Relaxed point defects in GaSb (F-43m)

Each is one defect in a periodic cell, named by the atoms that it adds and removes. Nearby atoms may have rearranged, and its site needn't be the most stable one. Unless it was free, the lattice is the bulk crystal's, which may come from another functional.

One Sb vacancy (64 Ga and 63 Sb atoms, charge +1), relaxed in r2SCAN+rVV10:
127
Lattice="-12.207 0 12.207 0 12.207 12.207 -12.207 12.207 0" pbc="T T T"
Ga -6.106 6.108 0.001
Ga -3.028 0.063 3.081
Ga -6.08 9.133 3.068
Ga -8.902 11.993 3.302
Sb -13.559 13.821 4.399
Sb -4.57 4.57 4.569
Sb -7.627 7.621 4.58
Sb -10.724 10.663 4.612
Ga -2.988 3.054 6.042
Ga -6.097 0.022 6.11
Ga -12.204 6.108 6.101
Ga -6.097 6.094 6.11
Ga -9.139 9.133 6.129
Ga -15.257 9.175 6.103
Ga -3.055 9.156 6.104
Ga -6.095 12.204 6.112
Ga -12.24 12.274 6.082
Sb -7.638 4.571 7.637
Sb -4.578 7.629 7.629
Sb -13.734 10.718 7.61
Sb -7.632 10.691 7.635
Sb -10.675 13.743 7.625
Sb -16.784 13.761 7.63
Sb -13.723 16.78 7.622
Sb -10.686 7.614 7.655
Ga -12.17 3.112 9.149
Ga -3.06 6.094 9.146
Ga -0.018 9.136 9.132
Ga -12.209 9.188 9.138
Ga -15.264 12.227 9.148
Ga -3.064 12.204 9.142
Ga -9.124 0.064 9.18
Ga -6.166 3.054 9.22
Ga -15.258 6.13 9.155
Ga -9.146 6.082 9.192
Ga -18.31 9.175 9.155
Ga -6.102 9.156 9.152
Ga -9.16 12.218 9.161
Ga -12.203 15.255 9.156
Ga -9.158 18.316 9.159
Sb -7.635 7.642 10.687
Sb -13.751 7.685 10.663
Sb -16.803 10.719 10.677
Sb -10.68 10.69 10.682
Sb -4.582 10.691 10.683
Sb -13.731 13.737 10.682
Sb -7.628 13.743 10.68
Sb -16.792 16.779 10.691
Sb -10.678 16.784 10.679
Sb -13.735 19.827 10.678
Sb -10.673 4.558 10.767
Sb -20.014 13.822 10.858
Ga -0.222 12.033 11.984
Ga -15.267 3.109 12.242
Ga -12.24 6.147 12.173
Ga -6.14 6.083 12.2
Ga -3.073 9.137 12.188
Ga -15.277 9.189 12.204
Ga -9.166 9.163 12.217
Ga -12.207 12.211 12.207
Ga -6.109 12.216 12.21
Ga -18.331 12.274 12.172
Ga -15.258 15.254 12.211
Ga -9.157 15.259 12.209
Ga -12.212 18.295 12.201
Ga -9.171 21.333 12.217
Ga -21.789 15.122 12.623
Sb -13.651 4.56 13.738
Sb -16.76 7.615 13.726
Sb -10.682 7.629 13.732
Sb -19.801 10.662 13.684
Sb -13.731 10.69 13.733
Sb -7.63 10.689 13.732
Sb -16.788 13.743 13.739
Sb -10.681 13.735 13.733
Sb -4.574 13.741 13.726
Sb -19.926 16.763 13.725
Sb -13.734 16.783 13.735
Sb -7.626 16.784 13.73
Sb -16.808 19.824 13.741
Sb -10.68 19.806 13.734
Sb -13.758 22.877 13.774
Ga -24.007 15.13 14.84
Ga -12.197 9.163 15.247
Ga -18.303 15.32 15.222
Ga -12.194 21.334 15.244
Ga -15.224 6.083 15.268
Ga -6.085 9.191 15.263
Ga -15.252 12.217 15.254
Ga -9.155 12.211 15.259
Ga -12.204 15.259 15.257
Ga -6.104 15.253 15.253
Ga -15.252 18.317 15.256
Ga -9.148 18.294 15.265
Ga -21.328 18.356 15.29
Sb -22.894 16.767 16.696
Sb -13.727 7.642 16.779
Sb -16.779 10.691 16.781
Sb -10.682 10.689 16.783
Sb -13.733 13.742 16.785
Sb -7.631 13.738 16.783
Sb -19.803 13.824 16.817
Sb -16.784 16.81 16.79
Sb -10.684 16.784 16.788
Sb -13.735 19.846 16.788
Sb -19.816 19.891 16.804
Sb -16.763 22.927 16.79
Ga -12.214 6.084 18.273
Ga -9.15 9.19 18.327
Ga -12.203 12.216 18.305
Ga -21.399 15.32 18.317
Ga -15.254 15.275 18.305
Ga -9.16 15.253 18.311
Ga -18.308 18.338 18.312
Sb -13.731 10.69 19.83
Sb -10.688 13.742 19.842
Sb -16.786 13.758 19.834
Sb -19.83 16.809 19.836
Sb -13.739 16.806 19.837
Sb -22.88 19.824 19.812
Sb -16.783 19.86 19.837
Sb -19.832 22.927 19.857
Ga -18.315 15.275 21.367
Sb -13.766 13.822 22.855
Sb -16.784 16.808 22.882
Sb -19.832 19.846 22.884
Sb -22.848 22.876 22.86

One interstitial Ga atom (28 Ga and 27 Sb atoms, atomic moments summing to 0.6 μB), loosely relaxed in r2SCAN+rVV10:
55
Lattice="9.1553 0 -9.1553 0 9.1553 -9.1553 9.1553 9.1553 0" pbc="T T T"
Sb 10.661 10.693 -16.78
Sb 13.734 13.751 -16.822
Sb 16.781 16.79 -16.785
Ga 12.181 9.156 -15.265
Sb 10.668 7.648 -13.719
Sb 7.608 10.697 -13.727
Sb 13.721 10.652 -13.716
Ga 13.709 13.712 -13.725
Sb 16.83 13.743 -13.733
Sb 10.616 13.752 -13.697
Sb 13.725 16.84 -13.716
Ga 9.159 3.048 -12.185
Ga 6.125 6.127 -12.157
Ga 12.194 6.124 -12.192
Ga 9.135 9.17 -12.214
Ga 15.262 9.157 -12.18
Ga 12.135 12.157 -12.126
Sb 10.67 4.601 -10.664
Sb 7.622 7.664 -10.668
Sb 13.717 7.654 -10.667
Sb 4.561 10.694 -10.678
Sb 16.78 10.696 -10.663
Sb 7.61 13.747 -10.67
Sb 10.656 16.794 -10.66
Sb 10.615 10.66 -10.612
Sb 13.709 13.746 -10.603
Ga 12.185 3.048 -9.154
Ga 6.079 9.171 -9.154
Ga 9.138 0.006 -9.146
Ga 6.105 3.048 -9.127
Ga 3.014 6.125 -9.119
Ga 9.144 6.121 -9.143
Ga 12.215 9.179 -9.131
Ga 9.146 12.25 -9.134
Sb 7.672 10.66 -7.664
Sb 7.623 4.602 -7.615
Sb 4.574 7.649 -7.619
Sb 10.656 7.683 -7.627
Sb 13.732 10.699 -7.601
Sb 10.685 13.747 -7.6
Ga 6.15 12.156 -6.15
Ga 6.112 0.003 -6.113
Ga 9.134 3.05 -6.1
Ga 3.054 3.069 -6.082
Ga 0.008 6.121 -6.114
Ga 6.097 6.124 -6.09
Ga 12.149 6.147 -6.131
Ga 9.156 9.18 -6.069
Sb 4.572 4.606 -4.559
Sb 7.621 7.655 -4.567
Sb 10.689 10.702 -4.557
Ga 3.017 0.003 -3.021
Ga 6.089 3.064 -3.041
Ga 9.105 6.122 -3.019
Ga 6.104 6.121 -0.019

One interstitial Ga atom (65 Ga and 64 Sb atoms, charge +1), relaxed in r2SCAN+rVV10:
129
Lattice="-12.207 0 12.207 0 12.207 12.207 -12.207 12.207 0" pbc="T T T"
Ga -0.001 -0.002 0.002
Ga -3.045 3.041 0.004
Ga -6.086 6.078 0.024
Ga -9.177 9.169 0.026
Ga -3.045 -0.001 3.045
Ga -0.004 3.041 3.045
Ga -6.1 3.046 3.053
Ga -9.153 6.101 3.06
Ga -3.052 6.097 3.053
Ga -12.207 9.154 3.052
Ga -6.105 9.151 3.06
Ga -9.159 12.201 3.053
Sb -4.577 4.575 4.578
Sb -7.629 7.628 4.582
Sb -10.682 10.678 4.577
Sb -13.732 13.73 4.578
Ga -6.085 0.015 6.086
Ga -9.152 3.053 6.104
Ga -12.197 6.1 6.102
Ga -6.102 6.1 6.102
Ga -0.023 6.078 6.087
Ga -15.235 9.166 6.082
Ga -9.155 9.152 6.102
Ga -3.06 9.151 6.105
Ga -12.208 12.2 6.099
Ga -6.104 12.198 6.104
Ga -9.178 15.228 6.082
Ga -15.259 15.253 6.101
Sb -7.628 4.58 7.628
Sb -10.677 7.627 7.628
Sb -4.582 7.628 7.629
Sb -13.728 10.677 7.632
Sb -7.628 10.676 7.628
Sb -16.783 13.735 7.635
Sb -10.685 13.721 7.633
Sb -13.742 16.779 7.637
Ga -15.239 12.218 9.143
Ga -12.222 15.238 9.144
Ga -9.171 0.018 9.171
Ga -12.205 3.046 9.157
Ga -6.104 3.053 9.152
Ga -15.232 6.078 9.171
Ga -9.154 6.1 9.154
Ga -3.06 6.101 9.153
Ga -18.243 9.213 9.219
Ga -12.198 9.151 9.152
Ga -6.103 9.152 9.154
Ga -0.026 9.17 9.178
Ga -9.153 12.197 9.152
Ga -3.053 12.201 9.158
Ga -6.082 15.229 9.177
Ga -9.225 18.243 9.226
Sb -10.679 4.575 10.679
Sb -13.725 7.635 10.681
Sb -7.628 7.628 10.676
Sb -16.733 10.731 10.724
Sb -10.683 10.684 10.682
Sb -4.577 10.678 10.682
Sb -19.828 13.736 10.682
Sb -13.733 13.733 10.683
Sb -7.634 13.723 10.684
Sb -10.74 16.732 10.736
Sb -16.784 16.779 10.68
Sb -13.741 19.828 10.682
Ga -9.158 3.045 12.204
Ga -12.206 6.096 12.204
Ga -6.102 6.1 12.197
Ga -15.244 9.141 12.217
Ga -9.153 9.151 12.196
Ga -3.051 9.153 12.206
Ga -18.317 12.214 12.219
Ga -12.206 12.206 12.207
Ga -6.099 12.2 12.207
Ga -9.145 15.242 12.219
Ga -15.26 15.257 12.206
Ga -12.224 18.315 12.224
Sb -13.733 4.577 13.733
Sb -16.783 7.635 13.738
Sb -10.682 7.635 13.723
Sb -19.831 10.68 13.737
Sb -13.733 10.681 13.731
Sb -7.633 10.677 13.727
Sb -22.886 13.729 13.732
Sb -16.783 13.73 13.729
Sb -10.681 13.735 13.732
Sb -4.578 13.73 13.733
Sb -19.828 16.778 13.721
Sb -13.733 16.78 13.732
Sb -7.636 16.778 13.743
Sb -16.783 19.829 13.724
Sb -10.683 19.829 13.742
Sb -13.73 22.885 13.731
Ga -9.173 6.078 15.23
Ga -12.22 9.141 15.241
Ga -6.081 9.168 15.234
Ga -9.142 12.219 15.238
Ga -18.319 15.238 15.24
Ga -15.241 18.315 15.24
Ga -15.259 12.205 15.258
Ga -12.206 15.257 15.259
Sb -10.728 10.733 16.73
Sb -16.73 16.731 16.725
Sb -19.837 19.83 16.732
Sb -13.737 7.636 16.783
Sb -16.782 10.683 16.782
Sb -19.831 13.725 16.781
Sb -13.732 13.732 16.782
Sb -7.635 13.735 16.783
Sb -22.893 16.778 16.778
Sb -10.68 16.779 16.783
Sb -13.724 19.829 16.782
Sb -16.778 22.891 16.78
Ga -9.221 9.22 18.239
Ga -18.245 18.236 18.241
Ga -12.221 12.217 18.317
Ga -15.243 15.241 18.316
Sb -13.737 10.68 19.83
Sb -16.78 13.725 19.829
Sb -10.682 13.736 19.828
Sb -19.838 16.728 19.837
Sb -13.722 16.778 19.828
Sb -22.938 19.836 19.835
Ga -19.846 19.799 19.834
Sb -16.736 19.829 19.836
Sb -19.836 22.927 19.837
Sb -13.731 13.729 22.886
Sb -16.778 16.778 22.893
Sb -19.835 19.834 22.938
Sb -22.888 22.889 22.889

Ga in place of one Sb atom (65 Ga and 63 Sb atoms), relaxed in r2SCAN+rVV10:
128
Lattice="-12.207 0 12.207 0 12.207 12.207 -12.207 12.207 0" pbc="T T T"
Ga -9.162 6.115 3.047
Ga -15.231 12.206 3.043
Ga -12.211 9.188 3.058
Sb -13.682 13.746 4.527
Sb -4.572 4.57 4.573
Sb -7.627 7.629 4.58
Sb -10.649 10.697 4.556
Ga -12.214 6.104 6.109
Ga -6.104 6.103 6.103
Ga -15.256 9.158 6.1
Ga -9.168 9.163 6.094
Ga -12.201 12.205 6.078
Ga -15.238 15.251 6.084
Sb -7.635 4.572 7.635
Sb -10.682 7.626 7.629
Sb -4.579 7.628 7.629
Sb -13.729 10.682 7.623
Sb -7.625 10.674 7.618
Sb -16.787 13.72 7.63
Sb -10.678 13.729 7.616
Sb -13.728 16.78 7.624
Ga -9.154 12.206 9.144
Ga -12.219 3.048 9.184
Ga -15.261 6.104 9.154
Ga -9.171 6.102 9.161
Ga -3.054 6.103 9.155
Ga -18.316 9.159 9.161
Ga -12.209 9.158 9.151
Ga -6.107 9.161 9.158
Ga -21.373 12.207 9.184
Ga -15.258 12.204 9.16
Ga -18.333 15.251 9.178
Ga -12.198 15.256 9.151
Sb -10.668 4.556 10.703
Sb -13.736 7.632 10.681
Sb -7.63 7.618 10.68
Sb -16.797 10.688 10.688
Sb -10.679 10.679 10.678
Sb -4.568 10.675 10.676
Sb -19.893 13.749 10.734
Sb -13.731 13.733 10.683
Sb -7.627 13.728 10.676
Sb -16.792 16.779 10.687
Sb -10.68 16.787 10.681
Sb -13.738 19.835 10.677
Ga -15.232 3.045 12.197
Ga -18.306 6.104 12.201
Ga -12.217 6.099 12.2
Ga -21.357 9.188 12.206
Ga -15.267 9.161 12.205
Ga -9.159 9.151 12.208
Ga -18.344 12.21 12.218
Ga -12.207 12.204 12.208
Ga -6.097 12.206 12.203
Ga -15.263 15.256 12.216
Ga -9.152 15.26 12.203
Ga -18.318 18.311 12.22
Ga -12.204 18.321 12.21
Ga -15.25 21.371 12.218
Ga -24.291 12.334 12.329
Ga -21.505 15.205 12.345
Sb -13.71 4.551 13.747
Sb -16.786 7.626 13.732
Sb -10.683 7.618 13.733
Sb -13.737 10.679 13.736
Sb -7.629 10.679 13.729
Ga -22.887 13.692 13.732
Sb -16.798 13.73 13.737
Sb -10.682 13.733 13.733
Sb -4.568 13.727 13.729
Sb -19.86 16.763 13.72
Sb -13.734 16.787 13.735
Sb -7.63 16.787 13.731
Sb -16.785 19.833 13.736
Sb -10.683 19.851 13.733
Sb -13.71 22.902 13.702
Sb -19.863 10.699 13.768
Ga -21.488 12.335 15.142
Ga -24.276 15.201 15.126
Ga -15.252 6.101 15.244
Ga -18.322 9.164 15.248
Ga -6.101 15.256 15.249
Ga -12.208 9.152 15.257
Ga -6.102 9.158 15.26
Ga -15.27 12.207 15.261
Ga -9.157 12.205 15.259
Ga -18.342 15.254 15.27
Ga -12.212 15.26 15.263
Ga -21.356 18.306 15.267
Ga -15.266 18.31 15.267
Sb -13.734 7.617 16.784
Sb -16.797 10.675 16.79
Sb -10.686 10.679 16.787
Sb -19.862 13.689 16.76
Sb -13.738 13.729 16.788
Sb -7.633 13.733 16.783
Sb -22.902 16.764 16.765
Sb -16.795 16.774 16.784
Sb -10.684 16.788 16.785
Sb -19.838 19.837 16.786
Sb -13.728 19.834 16.78
Sb -16.778 22.889 16.779
Ga -15.257 9.161 18.308
Ga -9.156 9.159 18.314
Ga -18.318 12.228 18.304
Ga -12.212 12.207 18.319
Ga -6.108 12.203 18.307
Ga -21.352 15.254 18.282
Ga -15.265 15.261 18.315
Ga -9.167 15.256 18.315
Ga -24.401 18.311 18.306
Ga -18.311 18.312 18.312
Sb -13.738 10.674 19.847
Sb -16.785 13.727 19.837
Sb -10.687 13.729 19.849
Sb -19.838 16.774 19.828
Sb -13.732 16.774 19.844
Sb -22.887 19.833 19.838
Sb -16.786 19.838 19.837
Sb -19.844 22.89 19.845
Ga -15.251 12.227 21.37
Ga -18.307 15.261 21.358
Ga -21.355 18.31 21.357
Ga -24.403 21.371 21.373
Sb -13.708 13.689 22.914
Sb -16.777 16.774 22.891
Sb -19.842 19.834 22.894
Sb -22.92 22.901 22.913

Ga in place of one Sb atom (65 Ga and 63 Sb atoms, charge -1, atomic moments summing to 0.6 μB), relaxed in r2SCAN+rVV10:
128
Lattice="-12.207 0 12.207 0 12.207 12.207 -12.207 12.207 0" pbc="T T T"
Ga -15.237 12.199 3.05
Ga -12.215 9.179 3.06
Sb -13.701 13.748 4.54
Sb -4.574 4.572 4.574
Sb -7.631 7.629 4.576
Sb -10.655 10.7 4.553
Ga -12.212 6.101 6.109
Ga -6.107 6.101 6.1
Ga -9.174 9.165 6.091
Ga -12.209 12.199 6.077
Ga -15.243 15.247 6.088
Sb -7.633 4.572 7.633
Sb -10.678 7.626 7.63
Sb -4.579 7.628 7.628
Sb -13.731 10.679 7.626
Sb -7.629 10.68 7.621
Sb -16.784 13.729 7.63
Sb -10.68 13.729 7.611
Sb -13.731 16.779 7.626
Ga -9.16 12.208 9.145
Ga -12.201 15.249 9.147
Ga -12.213 3.046 9.189
Ga -9.172 6.096 9.164
Ga -12.211 9.148 9.154
Ga -6.106 9.163 9.158
Ga -21.363 12.199 9.179
Ga -15.26 12.2 9.154
Ga -18.327 15.247 9.171
Ga -15.257 18.309 9.156
Sb -10.653 4.549 10.706
Sb -13.73 7.621 10.684
Sb -7.629 7.623 10.68
Sb -16.787 10.679 10.683
Sb -10.681 10.677 10.68
Sb -4.572 10.681 10.682
Sb -19.873 13.748 10.715
Sb -13.734 13.731 10.68
Sb -7.629 13.729 10.678
Sb -16.788 16.779 10.683
Sb -10.681 16.782 10.677
Sb -13.732 19.835 10.682
Ga -15.227 3.047 12.201
Ga -18.305 6.101 12.203
Ga -12.212 6.075 12.203
Ga -15.26 9.148 12.203
Ga -9.161 9.146 12.21
Ga -21.354 9.179 12.2
Ga -18.336 12.2 12.206
Ga -12.208 12.203 12.206
Ga -6.1 12.207 12.21
Ga -15.266 15.249 12.213
Ga -9.153 15.257 12.204
Ga -18.318 18.303 12.22
Ga -12.202 18.313 12.211
Ga -15.247 21.372 12.222
Ga -24.281 12.325 12.339
Ga -21.49 15.154 12.335
Sb -16.784 7.626 13.736
Sb -10.683 7.61 13.732
Sb -13.734 10.677 13.733
Sb -7.63 10.675 13.732
Ga -22.891 13.723 13.731
Sb -16.8 13.73 13.734
Sb -10.681 13.731 13.733
Sb -4.565 13.729 13.73
Sb -19.862 16.758 13.704
Sb -13.736 16.782 13.733
Sb -7.628 16.782 13.733
Sb -16.786 19.834 13.73
Sb -10.682 19.848 13.732
Sb -13.71 22.906 13.705
Sb -13.708 4.549 13.76
Sb -19.861 10.701 13.759
Ga -21.498 12.327 15.124
Ga -24.287 15.154 15.131
Ga -15.25 6.095 15.243
Ga -18.323 9.165 15.241
Ga -12.204 9.146 15.254
Ga -15.268 12.207 15.254
Ga -9.155 12.202 15.259
Ga -6.099 15.25 15.252
Ga -18.347 15.253 15.265
Ga -12.21 15.257 15.261
Ga -21.362 18.281 15.26
Ga -15.267 18.307 15.265
Ga -9.162 18.315 15.252
Ga -18.311 21.354 15.263
Sb -13.734 7.622 16.785
Sb -16.792 10.68 16.785
Sb -10.682 10.675 16.785
Sb -19.868 13.687 16.751
Sb -13.736 13.729 16.785
Sb -7.63 13.731 16.784
Sb -22.918 16.757 16.759
Sb -16.794 16.771 16.78
Sb -10.681 16.782 16.786
Sb -19.842 19.825 16.779
Sb -13.733 19.832 16.785
Sb -16.783 22.886 16.783
Ga -15.256 9.163 18.308
Ga -18.322 12.231 18.299
Ga -12.204 12.207 18.315
Ga -9.163 15.25 18.316
Ga -21.357 15.251 18.272
Ga -15.263 15.26 18.314
Ga -24.399 18.303 18.302
Ga -18.313 18.304 18.308
Ga -21.358 21.355 18.311
Ga -15.261 21.358 18.312
Ga -18.31 24.41 18.311
Sb -13.733 10.681 19.843
Sb -16.784 13.726 19.837
Sb -19.843 16.77 19.825
Sb -13.728 16.773 19.843
Sb -22.891 19.833 19.835
Sb -16.786 19.827 19.836
Sb -19.838 22.886 19.838
Sb -10.684 13.729 19.85
Ga -15.246 12.23 21.376
Ga -18.308 15.26 21.357
Ga -21.356 18.307 21.353
Ga -15.258 18.304 21.363
Ga -24.398 21.372 21.374
Ga -18.309 21.358 21.361
Sb -13.701 13.69 22.921
Sb -16.779 16.773 22.893
Sb -19.836 19.832 22.888
Sb -22.916 22.906 22.911
